Relaxed surfaces of SrW2O6 (Pnma)

Miller indices refer to the conventional cell with roughly a = 10.5 Å, b = 7.6 Å, c = 5.6 Å. A slab's termination, or an adsorbate's site, needn't be the most stable one. Unless it was free, the lattice is the bulk crystal's, which may come from another functional.

A (201) slab (72 O, 12 Sr and 24 W atoms), relaxed in r2SCAN with the first 36 atoms held:
108
Lattice="7.6068 0 0 0 15.7659 0 0 0 26.1992" pbc="T T F"
O 5.705 15.158 11.641
Sr 5.705 2.266 11.7
O 4.035 12.993 11.65
O 7.375 12.993 11.65
O 1.902 11.332 11.759
W 3.814 14.879 11.822
W 7.596 14.879 11.822
W 0.011 11.147 12.034
W 3.792 11.147 12.034
O 1.902 14.646 12.043
O 0.212 9.123 12.159
O 3.591 9.123 12.159
O 4.035 4.475 12.276
O 7.375 4.475 12.276
O 5.705 10.922 12.265
O 0.212 1.041 12.355
O 3.591 1.041 12.355
Sr 1.902 7.316 12.824
Sr 5.705 8.45 13.375
O 4.016 14.725 13.844
O 7.395 14.725 13.844
O 1.902 4.844 13.935
O 0.232 11.291 13.923
O 3.571 11.291 13.923
O 4.016 6.643 14.04
O 7.395 6.643 14.04
O 5.705 1.12 14.156
W 3.814 4.619 14.165
W 7.596 4.619 14.165
W 0.011 0.886 14.377
W 3.792 0.886 14.377
O 5.705 4.434 14.441
O 0.232 2.773 14.549
O 3.571 2.773 14.549
Sr 1.902 13.499 14.499
O 1.902 0.608 14.558
O 5.705 3.309 7.37
O 3.962 1.131 7.795
O 7.448 1.131 7.795
O 1.902 15.152 7.85
O 1.902 2.937 7.879
W 3.856 2.99 7.984
W 7.554 2.99 7.984
Sr 5.705 6.37 8.006
O 0.129 13.133 8.145
O 3.675 13.133 8.145
O 5.705 14.841 8.226
W 0.034 14.991 8.163
W 3.769 14.991 8.163
O 4.158 8.295 8.419
O 7.252 8.295 8.419
O 0.054 4.945 8.502
O 3.749 4.945 8.502
Sr 1.902 11.632 9.082
Sr 5.705 12.472 9.468
O 3.994 2.96 9.896
O 7.416 2.96 9.896
O 1.902 8.944 9.908
O 0.227 15.321 9.983
O 3.576 15.321 9.983
W 3.824 8.666 10.109
W 7.586 8.666 10.109
O 4.021 10.654 10.075
O 7.389 10.654 10.075
O 5.705 5.215 10.296
W 0.025 4.975 10.456
W 3.778 4.975 10.456
Sr 1.902 1.698 10.624
O 1.902 4.656 10.61
O 5.705 8.497 10.582
O 0.28 6.837 10.678
O 3.524 6.837 10.678
O 4.083 8.929 15.521
O 7.327 8.929 15.521
O 1.902 7.269 15.617
O 5.705 11.11 15.59
Sr 5.705 14.068 15.575
W 3.829 10.791 15.743
W 7.582 10.791 15.743
O 1.902 10.551 15.904
O 0.217 5.112 16.124
O 3.586 5.112 16.124
W 0.021 7.1 16.09
W 3.782 7.1 16.09
O 4.031 0.445 16.216
O 7.379 0.445 16.216
O 5.705 6.822 16.292
O 0.19 12.806 16.303
O 3.613 12.806 16.303
Sr 1.902 3.294 16.731
Sr 5.705 4.134 17.117
O 3.858 10.821 17.697
O 7.553 10.821 17.697
O 0.354 7.471 17.78
O 3.449 7.471 17.78
W 3.837 0.775 18.037
W 7.573 0.775 18.037
O 1.902 0.925 17.973
O 3.932 2.632 18.054
O 7.478 2.632 18.054
Sr 1.902 9.395 18.193
W 0.053 12.776 18.215
W 3.751 12.776 18.215
O 5.705 0.613 18.349
O 5.705 12.829 18.32
O 0.159 14.635 18.404
O 3.645 14.635 18.404
O 1.902 12.457 18.829

A (110) slab (48 O, 8 Sr and 16 W atoms), relaxed in r2SCAN with the first 28 atoms held:
72
Lattice="5.6146 0 0 0 13.4288 0 0 0 27.8146" pbc="T T F"
W 2.542 5.445 11.632
W 0.265 12.172 11.65
Sr 2.597 1.567 12.004
O 1.849 11.192 12.029
O 3.765 4.128 12.269
O 0.958 4.741 12.411
Sr 5.404 7.302 12.677
O 4.657 11.106 12.651
W 5.349 3.423 13.048
W 3.073 10.125 13.03
O 2.864 6.524 13.212
O 0.59 13.298 13.17
O 1.544 8.914 13.619
O 4.351 1.869 13.846
O 1.264 2.44 13.969
O 4.071 8.824 14.196
O 5.024 4.44 14.644
O 2.751 11.214 14.603
W 0.265 0.886 14.766
W 2.542 7.612 14.784
Sr 0.211 10.436 15.138
O 0.958 6.632 15.163
O 4.657 12.997 15.403
O 1.849 0.181 15.546
Sr 3.018 2.742 15.811
O 3.765 6.546 15.786
W 5.349 5.565 16.165
W 3.073 12.292 16.183
O 0.288 10.533 7.285
O 3.642 4.567 8.06
O 4.937 0.397 8.383
O 1.48 8.023 8.512
Sr 5.392 6.199 8.717
W 0.443 9.706 8.773
O 1.175 2.436 9
O 4.505 8.605 9.048
W 2.618 3.692 9.201
Sr 3.219 12.239 9.281
O 2.22 10.017 9.494
W 5.46 1.307 9.801
O 3.809 2.363 9.839
O 1.544 5.052 9.862
W 2.819 8.174 9.975
O 5.501 11.035 10.029
O 1.275 0.045 10.418
O 3.864 6.53 10.566
O 4.441 0.003 11.011
O 1.506 7.28 11.004
O 0.19 2.352 11.529
O 3.475 9.012 11.533
O 5.425 1.957 16.286
O 2.139 8.726 16.282
O 1.173 4.306 16.804
O 4.109 10.457 16.811
O 1.751 11.207 17.248
O 4.34 4.264 17.396
O 0.114 6.703 17.785
W 2.795 9.564 17.839
O 1.806 1.946 17.976
W 0.154 3.002 18.014
O 4.071 12.685 17.953
O 3.395 7.72 18.32
Sr 2.396 5.499 18.533
W 2.996 0.617 18.614
O 4.44 1.873 18.814
O 1.11 9.133 18.766
W 5.172 8.032 19.042
Sr 0.223 11.538 19.097
O 4.135 9.715 19.303
O 0.677 3.912 19.431
O 1.973 13.171 19.755
O 5.326 7.205 20.529
